Relaxed structures: C2/m CuAl(10-1) on P63/mmc Pm(0001)

4 cells of CuAl(10-1) on 14 of Pm(0001), with [101] along [5-4-10]; the film is strained by +3.2% and −1.1% in the plane and −0.4% along its normal. The learned potential PET-MAD placed the film on the substrate, for up to three pairs of terminations. DFT then relaxed up to 6 Å on each side of the interface, with the rest of the substrate held and the rest of the film rigid, and the same atoms of each slab alone.

The interface (80 Al, 80 Cu and 56 Pm atoms), relaxed in r2SCAN+rVV10:
216
Lattice="-1.8302 9.5102 0 -16.4722 -3.1701 0 0 0 38.4" pbc="T T F"
Pm -16.457 -1.064 7.524
Pm -12.796 -1.064 7.524
Pm -9.136 -1.063 7.524
Pm -14.627 2.107 7.524
Pm -10.966 2.107 7.524
Pm -7.306 2.107 7.524
Pm -3.645 2.107 7.524
Pm -16.457 5.277 7.524
Pm -12.796 5.277 7.524
Pm -9.136 5.277 7.524
Pm -5.476 5.277 7.524
Pm -1.815 5.277 7.524
Pm -7.306 8.447 7.524
Pm -3.645 8.447 7.524
Pm -14.623 -0.009 10.381
Pm -10.962 -0.009 10.381
Pm -7.302 -0.009 10.381
Pm -3.641 -0.009 10.381
Pm -16.453 3.161 10.381
Pm -12.793 3.161 10.381
Pm -9.132 3.161 10.381
Pm -5.472 3.161 10.381
Pm -1.811 3.161 10.381
Pm -18.283 6.331 10.381
Pm -14.623 6.331 10.381
Pm -10.962 6.331 10.381
Pm -7.302 6.331 10.381
Pm -3.641 6.331 10.381
Pm -10.862 1.866 13.075
Pm -14.667 1.964 13.088
Pm -7.194 2.148 13.067
Pm -12.672 -1.164 13.3
Pm -16.657 -1.067 13.292
Pm -9.115 5.312 13.299
Pm -3.55 8.403 13.338
Pm -3.772 2.209 13.414
Pm -5.413 5.316 13.375
Pm -1.766 5.385 13.379
Pm -12.736 5.222 13.474
Pm -16.452 5.336 13.532
Pm -7.03 8.334 13.484
Pm -8.759 -1.144 13.564
Pm -12.745 2.481 15.743
Pm -9.425 2.965 15.762
Pm -14.672 -0.861 16.196
Pm -10.669 -0.178 16.208
Pm -6.475 0.741 16.183
Pm -2.249 1.125 16.186
Pm -15.819 2.372 16.391
Pm -6.641 4.111 16.364
Pm -2.956 4.425 16.491
Pm -8.492 6.793 16.622
Pm -5.08 7.228 16.617
Pm -1.81 7.84 16.645
Pm -14.87 5.5 16.681
Pm -11.579 5.855 16.906
Al -16.49 -2.28 18.196
Al -12.413 -1.526 18.227
Al -8.4 -0.763 18.163
Al -4.291 0.054 18.186
Cu -12.968 0.935 18.235
Cu -17.045 0.151 18.278
Cu -8.753 1.72 18.285
Cu -4.675 2.526 18.266
Al -13.444 3.468 18.619
Al -9.237 4.299 18.594
Al -5.113 4.981 18.832
Al -17.565 2.573 18.858
Cu -11.104 2.672 19.014
Cu -3.792 8.987 19.084
Cu -15.217 1.8 19.299
Al -2.42 1.825 19.308
Cu -6.994 3.376 19.287
Cu -15.763 4.223 19.339
Cu -7.382 5.836 19.348
Cu -3.335 6.601 19.333
Al -14.785 -0.497 19.37
Al -10.684 0.361 19.356
Al -6.538 1.082 19.37
Cu -2.865 4.109 19.415
Cu -16.17 6.67 19.382
Cu -7.934 8.262 19.368
Cu -12.068 7.518 19.495
Cu -11.584 4.995 19.579
Al -9.742 6.653 20.025
Al -18.022 5.08 20.093
Al -13.896 5.848 20.065
Al -5.613 7.474 20.077
Cu -16.648 -1.913 20.574
Cu -12.535 -1.091 20.589
Cu -8.417 -0.297 20.556
Cu -4.293 0.46 20.573
Al -13.06 1.396 20.697
Al -8.861 2.208 20.705
Al -17.143 0.536 20.762
Al -4.749 2.924 20.754
Al -15.44 2.782 21.465
Al -11.286 3.479 21.46
Al -7.165 4.373 21.458
Al -3.068 5.192 21.485
Cu -7.67 6.896 21.643
Cu -3.559 7.72 21.634
Cu -15.907 5.303 21.653
Cu -11.793 6.132 21.694
Al -14.565 -1.646 21.992
Al -10.448 -0.833 21.997
Al -6.334 -0.059 21.985
Al -2.216 0.749 21.982
Cu -18.218 6.182 22.641
Cu -14.098 6.976 22.646
Cu -9.969 7.774 22.635
Cu -5.85 8.562 22.641
Al -17.77 3.887 22.729
Al -13.634 4.67 22.692
Al -9.542 5.46 22.679
Al -5.411 6.266 22.727
Cu -16.847 -0.885 22.837
Cu -12.737 -0.081 22.827
Cu -8.611 0.713 22.82
Cu -4.498 1.493 22.833
Cu -13.2 2.367 22.938
Cu -9.089 3.162 22.938
Cu -17.321 1.582 22.966
Cu -4.972 3.959 22.963
Al -15.017 0.692 23.581
Al -10.899 1.485 23.581
Al -6.781 2.277 23.581
Al -2.663 3.069 23.581
Cu -15.51 3.26 23.889
Cu -11.393 4.052 23.889
Cu -7.274 4.845 23.889
Cu -3.156 5.637 23.889
Al -16 5.788 24.092
Al -11.882 6.58 24.092
Al -7.764 7.373 24.092
Al -3.646 8.165 24.092
Al -16.56 -2.364 24.868
Al -12.442 -1.572 24.868
Al -8.324 -0.779 24.868
Al -4.206 0.013 24.868
Cu -17.051 0.163 25.072
Cu -12.933 0.956 25.072
Cu -8.815 1.748 25.072
Cu -4.697 2.541 25.072
Al -17.544 2.731 25.379
Al -13.426 3.524 25.379
Al -9.308 4.316 25.379
Al -5.19 5.109 25.379
Cu -15.238 1.839 25.964
Cu -11.12 2.632 25.964
Cu -7.002 3.424 25.964
Cu -2.884 4.217 25.964
Cu -15.714 4.298 26.12
Cu -11.596 5.091 26.12
Cu -7.478 5.883 26.12
Cu -3.36 6.676 26.12
Al -14.794 -0.458 26.241
Al -10.676 0.334 26.241
Al -6.558 1.127 26.241
Al -2.44 1.919 26.241
Cu -16.182 6.741 26.313
Cu -12.064 7.534 26.313
Cu -7.946 8.326 26.313
Cu -3.828 9.119 26.313
Al -17.986 5.023 26.984
Al -13.868 5.815 26.984
Al -9.75 6.608 26.984
Al -5.632 7.4 26.984
Cu -16.653 -1.909 27.249
Cu -12.535 -1.117 27.249
Cu -8.417 -0.324 27.249
Cu -4.299 0.469 27.249
Al -17.15 0.68 27.466
Al -13.032 1.472 27.466
Al -8.914 2.265 27.466
Al -4.796 3.057 27.466
Al -15.441 2.889 28.156
Al -11.322 3.681 28.156
Al -7.205 4.474 28.156
Al -3.087 5.266 28.156
Cu -15.909 5.317 28.389
Cu -11.791 6.11 28.389
Cu -7.673 6.902 28.389
Cu -3.555 7.695 28.389
Al -14.565 -1.659 28.862
Al -10.447 -0.867 28.862
Al -6.329 -0.074 28.862
Al -2.211 0.718 28.862
Cu -18.222 6.241 29.441
Cu -14.104 7.033 29.441
Cu -9.986 7.826 29.441
Cu -5.868 8.618 29.441
Cu -16.865 -0.807 29.464
Cu -12.747 -0.015 29.464
Cu -8.629 0.778 29.464
Cu -4.511 1.57 29.464
Cu -17.331 1.613 29.698
Cu -13.213 2.406 29.698
Cu -9.095 3.198 29.698
Cu -4.977 3.991 29.698
Al -17.78 3.948 29.836
Al -13.662 4.741 29.836
Al -9.544 5.533 29.836
Al -5.426 6.326 29.836
Al -15.037 0.795 30.019
Al -10.919 1.588 30.019
Al -6.801 2.38 30.019
Al -2.683 3.173 30.019
Cu -15.519 3.292 30.516
Cu -11.4 4.085 30.516
Cu -7.283 4.877 30.516
Cu -3.164 5.67 30.516
Al -16.002 5.799 30.784
Al -11.884 6.591 30.784
Al -7.766 7.384 30.784
Al -3.648 8.177 30.784

The strained slab of C2/m CuAl(10-1) alone (80 Al and 80 Cu atoms), relaxed in r2SCAN+rVV10:
160
Lattice="-1.8302 9.5102 0 -16.4722 -3.1701 0 0 0 25.92" pbc="T T F"
Al -16.358 -2.546 6.632
Al -12.238 -1.753 6.632
Al -8.122 -0.961 6.632
Al -4.002 -0.168 6.632
Cu -16.845 -0.015 6.879
Cu -12.726 0.778 6.879
Cu -8.609 1.57 6.879
Cu -4.489 2.363 6.879
Al -17.323 2.476 7.37
Al -13.206 3.269 7.37
Al -9.087 4.061 7.37
Al -4.97 4.854 7.37
Al -14.581 -0.678 7.513
Al -10.463 0.115 7.52
Al -6.345 0.906 7.511
Al -2.227 1.7 7.519
Cu -15.031 1.66 7.712
Cu -10.913 2.454 7.711
Cu -6.795 3.245 7.712
Cu -2.677 4.039 7.711
Cu -15.499 4.091 7.922
Cu -11.381 4.884 7.922
Cu -7.263 5.676 7.922
Cu -3.145 6.469 7.922
Cu -15.973 6.552 7.981
Cu -11.854 7.343 7.98
Cu -7.737 8.137 7.982
Cu -3.618 8.929 7.98
Al -17.798 4.942 8.573
Al -13.68 5.734 8.572
Al -9.562 6.527 8.572
Al -5.444 7.32 8.572
Cu -16.455 -2.04 9.028
Cu -12.336 -1.247 9.028
Cu -8.219 -0.455 9.028
Cu -4.1 0.338 9.028
Al -16.923 0.4 9.24
Al -12.806 1.192 9.24
Al -8.686 1.985 9.24
Al -4.571 2.777 9.24
Al -15.21 2.591 9.948
Al -11.092 3.383 9.948
Al -6.974 4.177 9.948
Al -2.856 4.968 9.948
Cu -15.707 5.172 10.174
Cu -11.589 5.964 10.174
Cu -7.471 6.756 10.174
Cu -3.353 7.549 10.174
Al -14.372 -1.766 10.398
Al -10.254 -0.974 10.399
Al -6.136 -0.181 10.398
Al -2.018 0.611 10.399
Cu -18.013 6.058 11.124
Cu -13.896 6.85 11.124
Cu -9.777 7.643 11.124
Cu -5.66 8.435 11.124
Al -17.568 3.746 11.205
Al -13.45 4.538 11.204
Al -9.332 5.331 11.205
Al -5.213 6.123 11.205
Cu -16.651 -1.019 11.294
Cu -12.533 -0.227 11.294
Cu -8.414 0.566 11.294
Cu -4.297 1.358 11.294
Cu -17.124 1.443 11.445
Cu -13.006 2.236 11.445
Cu -8.888 3.028 11.445
Cu -4.77 3.821 11.445
Al -14.82 0.567 12.06
Al -10.702 1.36 12.06
Al -6.584 2.152 12.06
Al -2.466 2.945 12.06
Cu -15.314 3.135 12.368
Cu -11.196 3.928 12.368
Cu -7.078 4.72 12.368
Cu -2.96 5.513 12.368
Al -15.803 5.663 12.571
Al -11.685 6.455 12.571
Al -7.567 7.248 12.571
Al -3.449 8.04 12.571
Al -16.363 -2.489 13.347
Al -12.245 -1.696 13.347
Al -8.127 -0.904 13.347
Al -4.009 -0.111 13.347
Cu -16.854 0.039 13.552
Cu -12.736 0.831 13.552
Cu -8.618 1.624 13.552
Cu -4.5 2.416 13.552
Al -17.347 2.606 13.858
Al -13.229 3.399 13.858
Al -9.111 4.191 13.858
Al -4.993 4.984 13.858
Cu -15.041 1.715 14.443
Cu -10.923 2.507 14.443
Cu -6.805 3.3 14.443
Cu -2.687 4.092 14.443
Cu -15.517 4.174 14.599
Cu -11.399 4.966 14.599
Cu -7.281 5.759 14.599
Cu -3.163 6.551 14.599
Al -14.597 -0.583 14.72
Al -10.479 0.21 14.72
Al -6.361 1.002 14.72
Al -2.243 1.795 14.72
Cu -15.985 6.616 14.792
Cu -11.867 7.409 14.792
Cu -7.749 8.201 14.792
Cu -3.631 8.994 14.792
Al -17.789 4.898 15.463
Al -13.671 5.69 15.463
Al -9.553 6.483 15.463
Al -5.435 7.276 15.463
Cu -16.456 -2.034 15.728
Cu -12.338 -1.241 15.728
Cu -8.22 -0.449 15.728
Cu -4.102 0.344 15.728
Al -16.953 0.555 15.945
Al -12.835 1.348 15.945
Al -8.717 2.14 15.945
Al -4.599 2.933 15.945
Al -15.244 2.764 16.635
Al -11.126 3.557 16.635
Al -7.008 4.349 16.635
Al -2.89 5.142 16.635
Cu -15.712 5.192 16.869
Cu -11.594 5.985 16.869
Cu -7.476 6.777 16.869
Cu -3.358 7.57 16.869
Al -14.368 -1.784 17.342
Al -10.25 -0.991 17.342
Al -6.132 -0.199 17.342
Al -2.014 0.594 17.342
Cu -16.668 -0.932 17.943
Cu -12.55 -0.139 17.943
Cu -8.432 0.653 17.943
Cu -4.314 1.446 17.943
Cu -18.025 6.116 17.921
Cu -13.907 6.909 17.921
Cu -9.789 7.701 17.921
Cu -5.671 8.494 17.921
Cu -17.134 1.489 18.177
Cu -13.016 2.281 18.177
Cu -8.898 3.074 18.177
Cu -4.78 3.866 18.177
Al -17.583 3.823 18.316
Al -13.465 4.616 18.316
Al -9.347 5.408 18.316
Al -5.229 6.201 18.316
Al -14.84 0.67 18.498
Al -10.722 1.463 18.498
Al -6.604 2.256 18.498
Al -2.486 3.048 18.498
Cu -15.322 3.168 18.995
Cu -11.204 3.96 18.995
Cu -7.086 4.753 18.995
Cu -2.968 5.545 18.995
Al -15.805 5.674 19.263
Al -11.687 6.467 19.263
Al -7.569 7.259 19.263
Al -3.451 8.052 19.263

The interface (80 Al, 80 Cu and 56 Pm atoms), relaxed in r2SCAN+rVV10:
216
Lattice="-1.8302 9.5102 0 -16.4722 -3.1701 0 0 0 38.4" pbc="T T F"
Pm -16.457 -1.064 7.393
Pm -12.796 -1.064 7.393
Pm -9.136 -1.063 7.393
Pm -14.627 2.107 7.393
Pm -10.966 2.107 7.393
Pm -7.306 2.107 7.393
Pm -3.645 2.107 7.393
Pm -16.457 5.277 7.393
Pm -12.796 5.277 7.393
Pm -9.136 5.277 7.393
Pm -5.476 5.277 7.393
Pm -1.815 5.277 7.393
Pm -7.306 8.447 7.393
Pm -3.645 8.447 7.393
Pm -14.623 -0.009 10.25
Pm -10.962 -0.009 10.25
Pm -7.302 -0.009 10.25
Pm -3.641 -0.009 10.25
Pm -16.453 3.161 10.25
Pm -12.793 3.161 10.25
Pm -9.132 3.161 10.25
Pm -5.472 3.161 10.25
Pm -1.811 3.161 10.25
Pm -18.283 6.331 10.25
Pm -14.623 6.331 10.25
Pm -10.962 6.331 10.25
Pm -7.302 6.331 10.25
Pm -3.641 6.331 10.25
Pm -1.858 1.213 12.918
Pm -5.492 1.178 13.022
Pm -14.693 4.302 13.022
Pm -9.076 7.163 12.968
Pm -1.949 7.347 13.047
Pm -14.405 -2.012 13.052
Pm -10.91 4.173 13.124
Pm -9.242 0.928 13.234
Pm -5.525 7.342 13.217
Pm -16.444 0.972 13.35
Pm -12.751 1.09 13.439
Pm -7.484 4.079 13.449
Pm -12.659 7.222 13.414
Pm -3.786 4.202 13.648
Pm -16.426 -2.722 15.432
Pm -6.981 -0.505 15.448
Pm -3.471 0.205 15.689
Pm -16.3 3.606 15.823
Pm -12.997 4.033 15.928
Pm -10.436 6.056 16.384
Pm -6.633 6.242 16.495
Pm -15.147 6.835 16.519
Pm -3.015 6.836 16.473
Pm -14.364 0.949 16.779
Pm -9.834 2.501 16.833
Pm -6.049 2.723 16.755
Pm -1.63 3.471 16.779
Pm -10.876 -0.66 16.869
Al -5.365 -0.117 17.966
Al -8.167 0.012 18.005
Al -1.633 0.505 17.957
Al -15.663 -1.459 18.087
Al -17.381 5.372 18.321
Cu -4.33 5.155 18.501
Al -12.895 6.229 18.477
Cu -16.872 2.833 18.57
Cu -8.307 4.563 18.557
Al -8.706 7.167 18.566
Al -4.921 7.845 18.592
Cu -12.38 3.794 18.745
Al -14.865 4.383 18.808
Al -3.749 2.561 18.866
Al -12.043 1.337 18.954
Al -16.196 0.627 19.395
Al -7.895 2.2 19.365
Cu -13.855 -0.366 19.626
Al -10.564 5.274 19.599
Cu -11.043 7.632 19.569
Cu -14.292 2.183 19.673
Cu -5.997 3.671 19.682
Cu -2.119 4.39 19.659
Al -2.542 6.704 19.683
Cu -9.795 0.527 19.767
Cu -10.209 2.959 19.791
Al -6.507 5.948 19.758
Cu -15.251 6.636 19.771
Cu -5.601 1.278 19.949
Cu -1.442 2.024 19.865
Cu -6.953 8.266 20.144
Cu -2.867 9.023 20.102
Al -11.562 -1.185 20.381
Al -3.316 0.433 20.63
Al -15.649 -2 20.712
Al -7.448 -0.34 20.66
Cu -17.033 4.996 20.826
Cu -12.864 5.806 20.888
Cu -8.81 6.65 20.972
Cu -4.694 7.386 21.016
Al -16.474 2.645 21.113
Al -12.419 3.329 21.141
Al -4.196 4.875 21.091
Al -8.381 4.206 21.151
Al -14.151 1.119 21.835
Al -10 1.934 21.91
Al -5.955 2.791 21.922
Al -1.775 3.571 21.892
Cu -13.591 -1.397 22.004
Cu -9.569 -0.634 22.033
Cu -5.435 0.252 22.178
Cu -1.303 1.033 22.154
Al -14.988 5.518 22.248
Al -10.878 6.326 22.365
Al -2.627 7.91 22.41
Al -6.761 7.136 22.468
Cu -13.187 7.218 23.02
Al -11.79 0.026 23.127
Cu -17.269 6.433 23.053
Cu -9.09 8.034 23.085
Cu -4.939 8.834 23.088
Al -15.877 -0.755 23.198
Al -7.706 0.825 23.213
Al -3.556 1.639 23.192
Cu -16.809 4.008 23.194
Cu -12.727 4.786 23.194
Cu -8.603 5.6 23.245
Cu -4.467 6.373 23.243
Cu -16.355 1.558 23.35
Cu -12.235 2.33 23.372
Cu -8.124 3.147 23.368
Cu -4.006 3.938 23.367
Al -14.543 3.227 23.996
Al -10.425 4.02 23.996
Al -6.307 4.812 23.996
Al -2.189 5.605 23.996
Cu -14.048 0.66 24.304
Cu -9.93 1.452 24.304
Cu -5.812 2.245 24.304
Cu -1.694 3.037 24.304
Al -13.565 -1.869 24.507
Al -9.447 -1.077 24.507
Al -5.329 -0.284 24.507
Al -1.211 0.508 24.507
Al -17.11 5.492 25.283
Al -12.992 6.285 25.283
Al -8.874 7.077 25.283
Al -4.756 7.87 25.283
Cu -16.628 2.963 25.488
Cu -12.51 3.756 25.488
Cu -8.392 4.548 25.488
Cu -4.274 5.341 25.488
Al -16.133 0.396 25.795
Al -12.015 1.188 25.795
Al -7.897 1.981 25.795
Al -3.779 2.773 25.795
Cu -14.322 2.076 26.357
Cu -10.204 2.868 26.357
Cu -6.085 3.661 26.357
Cu -1.968 4.454 26.357
Cu -13.848 -0.394 26.544
Cu -9.73 0.399 26.544
Cu -5.612 1.191 26.544
Cu -1.494 1.984 26.544
Al -14.762 4.374 26.653
Al -10.644 5.166 26.653
Al -6.526 5.959 26.653
Al -2.408 6.752 26.653
Cu -15.213 6.704 26.776
Cu -11.095 7.497 26.776
Cu -6.977 8.289 26.776
Cu -2.859 9.082 26.776
Al -15.697 -1.869 27.415
Al -11.579 -1.077 27.415
Al -7.461 -0.284 27.415
Al -3.343 0.508 27.415
Cu -17.015 4.969 27.59
Cu -12.897 5.762 27.59
Cu -8.779 6.554 27.59
Cu -4.661 7.347 27.59
Al -16.526 2.43 27.883
Al -12.408 3.222 27.883
Al -8.29 4.015 27.883
Al -4.172 4.807 27.883
Al -14.117 1.014 28.53
Al -9.999 1.807 28.53
Al -5.881 2.599 28.53
Al -1.763 3.392 28.53
Cu -13.655 -1.39 29.026
Cu -9.537 -0.597 29.026
Cu -5.419 0.195 29.026
Cu -1.301 0.988 29.026
Al -15.001 5.615 29.261
Al -10.883 6.407 29.261
Al -6.765 7.2 29.261
Al -2.647 7.992 29.261
Cu -17.29 6.411 29.577
Cu -13.172 7.204 29.577
Cu -9.054 7.996 29.577
Cu -4.936 8.789 29.577
Cu -16.819 3.962 29.844
Cu -12.701 4.755 29.844
Cu -8.583 5.547 29.844
Cu -4.465 6.34 29.844
Cu -16.35 1.524 30.117
Cu -12.232 2.317 30.117
Cu -8.114 3.11 30.117
Cu -3.996 3.902 30.117
Al -15.895 -0.838 30.179
Al -11.777 -0.046 30.179
Al -7.659 0.747 30.179
Al -3.541 1.539 30.179
Al -14.53 3.159 30.36
Al -10.412 3.951 30.36
Al -6.294 4.744 30.36
Al -2.176 5.536 30.36
Cu -14.057 0.705 30.853
Cu -9.939 1.498 30.853
Cu -5.821 2.29 30.853
Cu -1.703 3.083 30.853

The strained slab of C2/m CuAl(10-1) alone (80 Al and 80 Cu atoms), relaxed in r2SCAN+rVV10:
160
Lattice="-1.8302 9.5102 0 -16.4722 -3.1701 0 0 0 25.92" pbc="T T F"
Al -4.894 -0.006 6.515
Al -0.548 0.865 6.52
Al -14.432 -1.375 6.562
Al -7.656 -0.055 6.566
Al -16.602 5.595 7.039
Al -8.283 7.2 7.04
Al -4.236 8.188 6.96
Al -12.46 6.473 7.075
Cu -16.125 3.2 7.351
Cu -11.982 3.989 7.362
Cu -7.842 4.803 7.356
Cu -3.753 5.63 7.355
Al -15.664 0.73 7.679
Al -7.36 2.346 7.686
Al -3.276 3.107 7.83
Al -11.51 1.542 7.911
Al -14.256 4.662 8.007
Al -10.12 5.463 8.003
Al -5.987 6.255 8.023
Al -1.909 7.034 8.034
Cu -13.828 2.348 8.237
Cu -9.662 3.155 8.239
Cu -5.56 3.938 8.249
Cu -1.453 4.723 8.248
Cu -14.719 6.983 8.333
Cu -10.546 7.792 8.322
Cu -13.357 -0.079 8.374
Cu -9.19 0.724 8.366
Cu -5.1 1.503 8.422
Cu -0.99 2.298 8.435
Cu -6.433 8.491 8.716
Cu -2.346 9.279 8.7
Al -11.03 -0.939 9
Al -2.808 0.675 9.122
Al -15.173 -1.743 9.205
Al -6.896 -0.147 9.216
Cu -16.484 5.244 9.509
Cu -12.387 6.085 9.502
Cu -8.271 6.825 9.51
Cu -4.144 7.632 9.457
Al -16.013 2.798 9.714
Al -11.913 3.646 9.721
Al -7.798 4.382 9.717
Al -3.674 5.191 9.719
Al -13.63 1.379 10.43
Al -9.481 2.175 10.428
Al -5.399 2.989 10.451
Al -1.253 3.79 10.455
Cu -13.111 -1.185 10.636
Cu -9.016 -0.396 10.636
Cu -4.896 0.465 10.717
Cu -0.781 1.251 10.714
Al -14.462 5.772 10.895
Al -10.343 6.565 10.893
Al -6.217 7.33 10.966
Al -2.105 8.123 10.962
Cu -14.936 -2.847 11.616
Cu -10.821 -2.047 11.617
Cu -6.704 -1.262 11.617
Cu -2.585 -0.464 11.609
Al -15.366 -0.529 11.746
Al -11.264 0.258 11.69
Al -3.03 1.854 11.734
Al -7.164 1.049 11.751
Cu -16.293 4.233 11.795
Cu -12.183 5.036 11.783
Cu -8.071 5.815 11.796
Cu -3.945 6.611 11.787
Cu -15.824 1.776 11.934
Cu -11.708 2.567 11.92
Cu -7.592 3.361 11.935
Cu -3.473 4.16 11.935
Al -14.014 3.451 12.553
Al -9.895 4.244 12.553
Al -5.777 5.036 12.553
Al -1.659 5.829 12.553
Cu -13.519 0.884 12.861
Cu -9.401 1.676 12.861
Cu -5.283 2.469 12.861
Cu -1.165 3.261 12.861
Al -13.035 -1.645 13.064
Al -8.917 -0.853 13.064
Al -4.799 -0.06 13.064
Al -0.681 0.732 13.064
Al -16.58 5.716 13.84
Al -12.462 6.509 13.84
Al -8.344 7.301 13.84
Al -4.226 8.094 13.84
Cu -16.098 3.187 14.045
Cu -11.98 3.98 14.045
Cu -7.862 4.772 14.045
Cu -3.744 5.565 14.045
Al -15.603 0.62 14.352
Al -11.485 1.412 14.352
Al -7.367 2.205 14.352
Al -3.249 2.997 14.352
Cu -13.792 2.3 14.914
Cu -9.674 3.092 14.914
Cu -5.556 3.885 14.914
Cu -1.438 4.677 14.914
Cu -13.319 -0.17 15.101
Cu -9.201 0.623 15.101
Cu -5.083 1.415 15.101
Cu -0.965 2.208 15.101
Al -14.232 4.598 15.21
Al -10.114 5.39 15.21
Al -5.996 6.183 15.21
Al -1.878 6.975 15.21
Cu -14.683 6.928 15.333
Cu -10.565 7.721 15.333
Cu -6.447 8.513 15.333
Cu -2.329 9.306 15.333
Al -15.167 -1.645 15.972
Al -11.049 -0.853 15.972
Al -6.931 -0.06 15.972
Al -2.813 0.732 15.972
Cu -16.485 5.193 16.147
Cu -12.367 5.986 16.147
Cu -8.249 6.778 16.147
Cu -4.131 7.571 16.147
Al -15.997 2.654 16.44
Al -11.879 3.446 16.44
Al -7.761 4.238 16.44
Al -3.643 5.031 16.44
Al -13.588 1.238 17.087
Al -9.47 2.031 17.087
Al -5.352 2.823 17.087
Al -1.234 3.615 17.087
Cu -13.125 -1.166 17.583
Cu -9.007 -0.373 17.583
Cu -4.889 0.419 17.583
Cu -0.771 1.212 17.583
Al -14.472 5.839 17.818
Al -10.354 6.631 17.818
Al -6.236 7.423 17.818
Al -2.118 8.216 17.818
Cu -16.761 6.635 18.134
Cu -12.642 7.427 18.134
Cu -8.524 8.22 18.134
Cu -4.406 9.012 18.134
Cu -16.29 4.186 18.401
Cu -12.172 4.979 18.401
Cu -8.054 5.771 18.401
Cu -3.936 6.564 18.401
Al -15.366 -0.614 18.736
Al -11.248 0.178 18.736
Al -7.13 0.971 18.736
Cu -15.82 1.748 18.674
Al -3.012 1.763 18.736
Cu -11.702 2.541 18.674
Cu -7.584 3.334 18.674
Cu -3.466 4.126 18.674
Al -14.001 3.383 18.917
Al -9.883 4.175 18.917
Al -5.764 4.968 18.917
Al -1.647 5.76 18.917
Cu -13.527 0.929 19.41
Cu -9.409 1.722 19.41
Cu -5.292 2.514 19.41
Cu -1.173 3.307 19.41
